Relaxed structures: amorphous Si94Y6 oxynitride with 94% N

A learned potential made each cell by melting and quenching, and DFT then relaxed it at 0 K.

A cell of the glass, with its volume free (N53O3Si39Y3), relaxed in r2SCAN+rVV10:
98
Lattice="10.2699 0 0 0 10.2699 0 0 0 10.2699" pbc="T T T"
Si 3.273 0.484 0.125
N 0.097 1.938 0.178
Si 6.134 0.418 0.299
N 0.013 9.456 0.42
O 7.546 4.144 0.545
N 3.527 6.044 0.486
N 5.443 9.151 0.501
Si 1.286 8.266 0.558
Si 7.732 5.753 0.757
Si 3.441 3.23 0.889
Si 1.958 5.496 0.956
N 2.778 9.223 0.999
Si 8.683 9.746 1.018
N 6.177 6.394 1.109
N 5.028 3.782 1.21
N 3.148 1.631 1.39
Si 6.557 3.213 1.493
Si 4.763 5.46 1.47
Si 6.073 8.06 1.588
N 6.608 1.495 1.677
N 1.293 6.896 1.719
Si 0.133 1.902 1.943
N 7.727 8.52 1.867
N 2.395 4.121 1.952
N 8.666 5.953 2.249
N 9.06 0.692 2.393
Si 3.518 8.981 2.599
N 10.107 3.294 2.779
N 4.8 7.875 2.78
N 10.089 8.507 2.925
N 7.429 3.503 2.952
Si 8.657 7.558 2.957
N 1.209 0.994 3.107
Si 3.029 1.328 3.097
Si 7.733 1.742 3.126
Si 8.968 4.443 3.115
N 4.391 5.265 3.222
Si 1.102 7.475 3.339
N 4.139 0.075 3.42
Si 3.078 4.122 3.562
Si 10.234 10.089 3.555
N 2.32 8.583 3.79
Si 4.651 6.704 4.022
N 3.679 2.577 4.052
O 6.733 9.531 4.38
N 8.431 7.48 4.704
N 8.093 1.805 4.792
Y 6.75 4.696 4.849
N 9.093 4.784 4.82
N 0.826 6.619 4.796
Si 5.185 10.077 4.791
N 2.034 4.26 4.879
Y 0.256 2.787 5.116
N 5.941 6.756 5.086
N 9.67 9.865 5.174
Si 8.062 9.06 5.329
Si 9.522 6.335 5.436
N 3.41 6.8 5.368
N 5.544 1.301 5.521
Si 2.749 8.452 5.478
Si 2.088 5.699 5.649
Si 4.395 2.582 5.71
N 4.373 8.983 5.899
Si 7.166 1.201 6.06
N 5.017 4.124 6.062
N 1.466 1.01 6.183
Si 4.935 7.317 6.296
Si 0.483 9.979 6.545
N 1.506 8.528 6.682
N 7.493 9.783 6.779
N 3.689 2.159 7.24
N 7.347 4.99 7.212
N 9.701 6.59 7.215
N 2.005 5.704 7.387
Si 5.592 4.943 7.47
Si 2.116 1.65 7.601
N 7.653 1.824 7.593
N 5.035 6.554 7.791
Si 1.078 7.18 7.784
N 1.105 3.04 7.981
N 9.899 0.051 8.075
Si 7.493 3.422 8.116
Si 8.196 0.263 8.196
Si 8.66 5.63 8.204
N 5.846 3.611 8.605
Si 2.074 4.387 8.558
Si 4.531 2.538 8.7
N 8.977 3.99 8.732
N 2.132 0.587 9.081
N 1.597 7.66 9.299
Si 0.119 3.368 9.43
Si 0.471 0.415 9.548
N 3.292 3.479 9.457
Y 3.994 7.716 9.466
N 4.818 1.098 9.645
O 8.314 6.406 9.634
N 7.761 0.106 9.897
N 1.037 4.782 9.92

A cell of the glass, with its volume free (N54O4Si41Y2), relaxed in r2SCAN+rVV10:
101
Lattice="10.4841 0 0 0 10.4841 0 0 0 10.4841" pbc="T T T"
N 1.305 5.657 0.489
Si 3.338 1.624 0.574
N 9.794 7.48 0.558
Si 3.746 9.052 0.638
Si 9.394 9.116 0.618
Y 3.462 5.97 0.711
N 5.306 8.219 0.694
Si 8.204 7.027 0.976
N 10.21 3.614 1.219
N 6.056 0.094 1.258
N 7.244 2.667 1.489
N 7.97 8.704 1.459
N 0.253 9.644 1.498
N 2.092 1.402 1.679
N 4.455 2.338 1.725
Si 0.569 0.78 1.91
Si 0.849 4.826 1.92
N 7.826 5.76 1.915
Si 6.407 9.022 1.88
Si 6.004 1.58 2.085
Si 8.87 2.889 2.125
N 3.257 9.539 2.221
N 9.511 1.328 2.431
N 2.516 4.364 2.564
N 3.84 6.809 2.917
Si 3.575 3.074 3.122
Si 0.403 9.056 3.125
N -0.001 5.668 3.229
Si 2.675 0.403 3.328
Si 8.686 5.461 3.272
Si 3.161 8.259 3.403
N 0.968 0.2 3.623
N 8.713 3.731 3.571
N 6.247 8.796 3.606
O 5.87 1.018 3.671
N 1.476 7.962 3.738
Si 3.358 5.437 3.784
Si 9.703 0.524 3.938
N 9.474 9.279 4.116
N 3.024 1.847 4.239
N 4.538 4.156 4.153
Si 5.425 10.072 4.441
Si 0.852 6.519 4.486
N 3.619 9.628 4.578
N 7.974 6.231 4.667
Si 6.823 7.627 4.848
N 2.268 5.778 5.039
Si 8.596 3.141 5.122
N 9.106 1.466 5.164
O 7.034 3.301 5.532
Si 5.457 3.684 5.588
N 5.465 7.072 5.679
Si 9.428 8.568 5.72
N 10.216 6.996 5.779
Si 3.156 2.054 6.012
Si 8.956 5.814 6.1
N 7.726 8.607 6.097
O 4.729 2.38 6.196
N 9.633 4.131 6.181
N 5.475 10.03 6.159
Si 3.756 9.652 6.402
Si 9.404 0.735 6.676
N 2.176 3.247 6.846
N 10.16 9.677 6.826
N 5.29 4.756 6.918
Y 3.341 6.245 6.883
N 3.031 0.629 6.999
Si 6.159 6.272 6.956
Si 0.411 3.339 7.143
Si 6.847 9.736 7.152
O 10.407 1.785 7.373
N 7.809 5.962 7.371
N 3.133 8.408 7.357
N 7.929 0.588 7.473
N 5.339 6.604 8.497
Si 10.476 9.341 8.509
Si 2.434 3.536 8.626
Si 2.738 0.612 8.699
Si 5.181 4.823 8.656
N 0.612 7.655 8.721
N 0.763 3.79 8.771
Si 2.194 8.41 8.805
N 6.177 9.347 8.806
N 1.506 10.008 8.996
Si 8.253 0.96 9.116
N 3.553 4.715 9.082
Si 7.851 5.615 9.075
N 6.59 1.438 9.549
N 2.838 2.131 9.485
N 6.613 4.333 9.49
N 8.8 2.534 9.646
N 9.413 5.29 9.574
Si 5.997 7.794 9.587
N 9.245 10.03 9.606
N 7.411 6.99 9.939
Si 5.746 0.072 10.011
Si 10.011 3.742 9.965
Si 0.158 6.511 10.007
N 3.95 0.111 10.147
Si 7.178 2.891 10.242
N 2.952 7.918 10.201

A cell of the glass, with its volume free (N53O3Si39Y3), relaxed in r2SCAN+rVV10:
98
Lattice="10.3208 0 0 0 10.3208 0 0 0 10.3208" pbc="T T T"
N 6.562 5.879 0.034
Y 2.453 4.764 0.226
N 0.638 6.748 0.333
N 9.491 10.238 0.647
N 9.212 2.291 0.738
Si 6.945 7.422 0.683
Si 1.976 7.818 0.704
N 4.484 9.179 0.711
N 3.282 1.314 0.768
Si 8.56 3.851 0.845
Si 5.743 4.438 0.756
N 3.24 6.761 1.039
Si 1.746 0.53 1.062
N 8.573 7.683 1.102
N 6.104 1.059 1.296
Si 4.592 0.415 1.394
N 4.281 4.244 1.516
N 7.017 3.567 1.575
Si 9.759 6.669 1.583
N 1.84 9.244 1.75
N 9.451 4.973 1.76
Si 4.375 7.759 1.776
Si 9.475 1.115 1.966
O 5.958 7.441 1.982
N 0.865 1.346 2.31
Si 6.726 2.072 2.503
N 1.726 4.269 2.619
O 3.957 0.248 3.038
N 8.259 1.258 3.143
Si 3.573 4.215 3.053
Si 0.298 5.125 3.09
N 0.111 6.886 3.133
Si 1.557 2.619 3.244
Si 2.65 9.351 3.269
N 3.726 8.045 3.389
N 3.184 2.612 3.737
N 5.771 2.351 3.85
N 4.261 5.287 4.147
Si 4.376 1.502 4.233
N 0.583 2.504 4.612
Si 9.402 6.706 4.625
Si 3.916 6.87 4.649
N 1.606 9.773 4.558
Si 8.105 0.605 4.749
N 9.983 5.027 4.663
N 7.729 6.747 4.655
N 6.917 9.696 5.058
Y 6.055 4.359 5.24
Si 0.901 0.951 5.366
Si 6.849 7.948 5.447
N 2.415 6.99 5.544
N 4.451 0.555 5.746
Si 0.304 3.855 5.666
Si 1.351 8.373 5.654
N 9.587 0.558 5.771
N 5.223 7.27 5.757
N 7.352 1.762 5.917
N 10.018 7.773 5.895
Si 6.148 0.505 6.252
N 1.771 4.332 6.432
N 2.068 1.525 6.553
N 4.522 3.345 6.625
Si 8.846 1.751 6.788
N 9.465 3.375 6.814
Si 3.14 0.224 6.926
Si 2.241 5.917 6.924
Si 2.827 3.061 6.951
N 1.929 9.243 7.021
N 7.406 8.085 7.117
Si 5.049 6.748 7.426
Si 9.044 7.736 7.414
N 6.164 5.348 7.661
N 3.71 5.721 7.845
N 6.419 0.273 7.911
N 1.164 6.744 7.982
Si 4.693 4.219 8.09
Si 6.522 8.969 8.303
N 8.872 6.282 8.418
N 4.978 8.172 8.398
Si 1.214 8.465 8.352
N 9.072 1.687 8.505
Si 9.535 3.503 8.516
N 3.713 0.342 8.558
N 3.057 3.146 8.715
N 9.82 8.762 8.665
Si 7.403 5.449 8.864
Si 0.137 5.97 9.102
N 0.453 4.325 9.292
Si 2.885 1.602 9.418
N 8.118 3.969 9.42
Si 3.909 9.112 9.378
Y 6.829 1.785 9.586
O 5.441 3.648 9.55
N 2.299 8.634 9.586
N 1.252 1.076 9.789
N 7.195 8.737 9.836
Si 9.917 1.195 9.862
Si 8.886 8.864 10.188

A cell of the glass, with its volume free (N54O4Si41Y2), relaxed in r2SCAN+rVV10:
101
Lattice="10.4575 0 0 0 10.4575 0 0 0 10.4575" pbc="T T T"
N 5.159 8.86 0.045
N 5.18 1.439 0.11
N 2.244 2.469 0.169
N 7.198 3.423 0.191
N 7.805 7.675 0.22
Si 8.899 3.622 0.266
N 9.966 9.951 0.402
Si 1.655 7.041 0.548
N 3.363 6.875 0.641
N 9.945 2.34 0.894
N 4.206 3.96 1.026
Si 4.571 5.648 0.964
Si 6.443 2.122 1.091
N 9.192 5.087 1.188
Si 3.923 8.498 1.172
Si 9.246 0.768 1.334
N 2.451 9.563 1.267
Si 0.446 5.199 1.427
Si 8.44 6.65 1.355
Si 1.164 2.464 1.501
N 7.603 1.095 1.677
N 0.859 6.743 2.078
N 1.217 3.995 2.346
O 5.917 2.708 2.534
N 5.203 5.578 2.548
Si 4.837 3.879 2.643
N 1.323 1.265 2.761
N 8.774 7.244 2.824
N 4.363 8.199 2.811
Si 2.402 10.363 2.858
N 9.374 0.149 2.958
Si 7.647 0.343 3.242
N 6.711 9.435 3.297
Si 10.269 6.86 3.474
N 3.945 0.293 3.568
Si 4.611 6.727 3.652
Si 5.14 9.474 3.772
Si 10.371 1.102 3.899
O 3.991 3.55 3.977
Si 0.714 3.922 3.973
N 9.951 2.751 4.16
N 1.923 9.54 4.349
N 10.08 5.281 4.374
N 3.272 6.132 4.636
Y 7.641 7.846 4.661
N 7.534 1.074 4.778
Si 8.902 3.906 4.922
N 5.668 6.909 4.978
N 0.022 7.607 4.981
N 7.275 3.84 5.098
Si 3.313 4.49 5.107
Si 3.336 10.204 5.136
N 1.777 3.75 5.335
N 10.248 0.272 5.44
Si 0.595 9.154 5.366
N 4.811 9.43 5.563
Si 6.927 2.314 5.734
Si 4.399 6.512 6.005
Si 8.543 0.454 6.087
Si 9.986 6.21 6.142
N 8.022 9.365 6.373
N 2.869 0.626 6.501
N 9.734 4.124 6.543
N 5.356 2.252 6.603
N 4.231 4.815 6.569
N 8.457 6.679 6.558
Si 0.873 3.377 6.734
N 8.175 1.935 7.026
N 1.027 9.047 7.042
Si 5.129 8.789 7.263
Si 1.429 0.205 7.385
Si 4.276 1.122 7.372
O 0.783 1.825 7.365
Si 5.34 3.773 7.391
N 4.003 7.45 7.356
Si 8.079 8.07 7.457
Si 8.48 3.512 7.686
N 0.571 6.314 7.675
N 6.931 4.28 7.955
N 6.483 7.975 8.146
N 4.977 10.27 8.178
N 1.569 3.862 8.251
Si 0.43 7.974 8.268
O 3.412 1.974 8.557
Y 3.253 5.805 8.631
N 9.295 8.371 8.649
Si 0.37 4.979 8.842
Si 1.773 2.139 9.002
N 4.742 3.864 9.045
N 1.446 0.406 9.097
N 9.389 4.035 9.115
Si 6.306 4.451 9.561
N 7.417 10.282 9.717
Si 6.275 7.654 9.836
N 1.326 8.167 9.754
Si 5.759 10.39 9.761
Si 8.627 9.207 9.991
Si 4.003 2.716 10.224
N 5.72 6.007 10.16
N 1.107 5.515 10.312
Si 1.204 9.77 10.409

A cell of the glass, with its volume free (N53O3Si39Y3), relaxed in r2SCAN+rVV10:
98
Lattice="10.2976 0 0 0 10.2976 0 0 0 10.2976" pbc="T T T"
N 0.555 3.703 0.009
N 8.227 4.51 0.004
N 0.416 8.633 0.007
Si 5.34 7.114 0.11
Si 1.188 0.356 0.25
Si 9.83 5.083 0.257
N 9.909 1.186 0.506
Si 2.144 3.397 0.468
N 4.865 0.843 0.709
Si 7.131 3.445 0.792
Y 8.456 7.983 0.792
N 2.331 1.696 0.93
N 5.608 4.263 1.056
N 7.477 10.187 1.084
N 2.356 9.568 1.2
Si 4.103 9.599 1.238
O 9.661 6.224 1.358
Si 1.352 8.212 1.531
Si 8.601 1.099 1.586
N 5.502 6.85 1.846
N 2.562 3.859 2.043
N 7.739 2.579 2.096
N 1.994 6.778 2.43
Si 5.661 5.262 2.475
Si 2.642 2.208 2.693
N 4.922 9.369 2.667
N 0.182 8.476 2.772
Si 2.695 5.244 3.025
Y 6.026 0.962 3.111
Si 5.734 8.016 3.106
N 7.711 8.102 3.117
N 9.07 0.583 3.175
N 7.258 5.161 3.245
Si 9.139 9.208 3.534
N 9.738 3.318 3.612
N 3.962 1.82 3.738
Si 7.939 3.534 3.683
N 4.35 5.174 3.662
Si 0.804 7.134 3.712
N 1.514 1.387 3.772
Si 8.147 6.557 3.869
Si 10.154 1.723 4.007
N 9.775 6.103 4.002
O 6.707 2.64 4.352
N 1.748 4.829 4.384
Si 10.256 4.604 4.748
N 5.147 7.582 4.703
Si 2.876 0.971 4.858
O 3.336 9.685 5.102
Si 4.781 5.956 5.205
N 1.611 7.363 5.249
N 9.517 9.054 5.155
N 8.502 4.103 5.521
N 7.827 6.924 5.583
N 9.694 1.575 5.704
Y 5.028 2.851 5.749
Si 4.734 8.979 5.691
N 5.884 10.241 5.716
Si 1.955 5.721 5.812
N 5.903 4.963 5.939
Si 7.467 5.368 6.217
Si 9.809 0.013 6.322
N 2.908 1.76 6.367
Si 8.648 8.195 6.369
Si 8.68 2.666 6.518
N 0.533 4.994 6.48
N 3.521 5.83 6.474
Si 1.286 8.251 6.639
N 1.118 9.936 6.838
N 7.032 2.064 6.996
Si 6.849 0.286 7.076
N 8.375 9.756 7.196
N 4.53 8.305 7.349
N 10.019 7.618 7.362
Si 2.185 0.855 7.607
Si 9.895 5.81 7.62
N 8.239 5.518 7.723
Si 3.67 6.853 7.897
N 2.093 7.561 8.055
N 9.035 2.788 8.227
Si 7.275 2.858 8.521
N 6.154 10.233 8.63
N 3.45 0.385 8.739
N 6.182 4.242 8.687
Si 4.651 9.426 8.656
N 1.146 1.293 8.927
Si 0.655 7.59 8.995
Si 7.344 5.48 9.149
N 0.096 6.015 9.232
Si 10.175 2.311 9.449
N 4.266 6.064 9.42
N 3.541 3.271 9.655
Si 4.812 4.427 9.729
N 6.905 6.974 9.756
Si 3.668 1.561 10.014
N 6.948 2.137 9.973
Si 6.433 0.551 10.216
N 4.615 8.624 10.193

A cell of the glass, with its volume free (N54O4Si41Y2), relaxed in r2SCAN+rVV10:
101
Lattice="10.4375 0 0 0 10.4375 0 0 0 10.4375" pbc="T T T"
N 3.069 1.58 0.528
Si 6.207 7.565 0.472
N 6.411 5.843 0.645
N 4.636 8.18 0.607
Si 0.853 9.796 0.586
N 1.518 3.661 0.727
N 9.965 8.714 0.69
N 2.337 8.886 0.655
N 7.852 0.294 0.841
Si 4.675 2.243 0.758
N 9.258 3.668 0.785
Si 3.003 4.884 0.754
O 0.337 6.088 1.024
N 4.447 4.011 1.105
Si 0.088 4.539 1.442
Si 8.531 9.34 1.48
Si 1.82 2.054 1.577
N 7.365 8.081 1.658
N 0.648 0.735 1.75
Si 3.344 7.883 1.781
Si 5.749 4.914 1.855
N 2.834 6.183 1.853
Y 8.561 1.99 2.131
N 5.089 1.754 2.317
N 6.794 3.933 2.927
N 0.551 4.507 3.121
N 9.005 9.968 3.054
N 2.264 2.392 3.208
Si 1.717 5.883 3.312
N 5.701 6.157 3.256
Si 6.997 7.633 3.26
Si 0.082 0.321 3.368
N 3.969 8.057 3.424
Si 3.833 1.715 3.514
Si 6.062 2.467 3.579
N 1.058 7.301 3.738
N 7.324 1.505 3.991
N 6.499 9.13 3.976
N 3.798 0.133 4.088
N 10.125 1.878 4.149
Si 6.977 5.233 4.143
Si 0.93 3.145 4.157
Si 4.201 6.525 4.194
N 8.048 6.646 4.172
Si 7.709 10.333 4.211
N 2.987 5.288 4.332
Si 4.833 9.275 4.378
N 1.076 10.011 4.428
N 4.742 2.658 4.614
Si 1.124 8.365 4.964
Si 2.533 10.379 5.242
N 8.592 0.001 5.678
Si 9.383 1.528 5.774
N 6.957 5.08 5.798
N 0.917 3.498 5.914
N 4.319 6.643 5.922
Si 8.056 6.427 5.959
N 2.506 8.833 5.959
N 2.686 1.43 6.054
Si 3.191 5.288 6.089
O 4.968 9.128 6.061
Si 4.132 2.417 6.204
N 10.402 8.146 6.205
O 8.763 2.992 6.355
Si 9.075 9.073 6.617
N 9.501 5.712 6.663
Si 3.843 8.091 6.701
N 3.945 3.985 6.814
Si 9.959 4.089 6.849
N 7.75 7.943 6.769
Si 1.458 2.153 6.936
N 1.882 6.029 6.997
N 0.07 1.16 7.074
N 5.288 1.645 7.141
Si 0.319 6.787 7.188
Y 6.289 3.664 7.38
Si 7.399 8.715 8.313
N 9.021 9.513 8.287
N 3.543 7.765 8.44
Si 5.185 0.728 8.51
N 2.159 2.45 8.503
Si 9.866 0.56 8.587
N 10.371 3.907 8.577
Si 2.321 6.552 8.584
N 6.512 10.116 8.762
N 0.723 7.171 8.882
N 7.6 4.362 8.995
N 3.697 10.394 8.959
N 8.642 1.736 9.158
Si 1.508 3.813 9.305
N 6.774 7.463 9.286
Si 2.447 1.038 9.426
Si 8.941 3.44 9.535
N 2.602 5.161 9.539
N 0.887 0.281 9.563
Si 7.443 5.865 9.705
Si 7.257 0.857 9.835
Si 3.609 8.861 9.797
N 5.733 1.775 9.917
O 8.929 6.403 9.925
Si 10.244 7.175 10.343
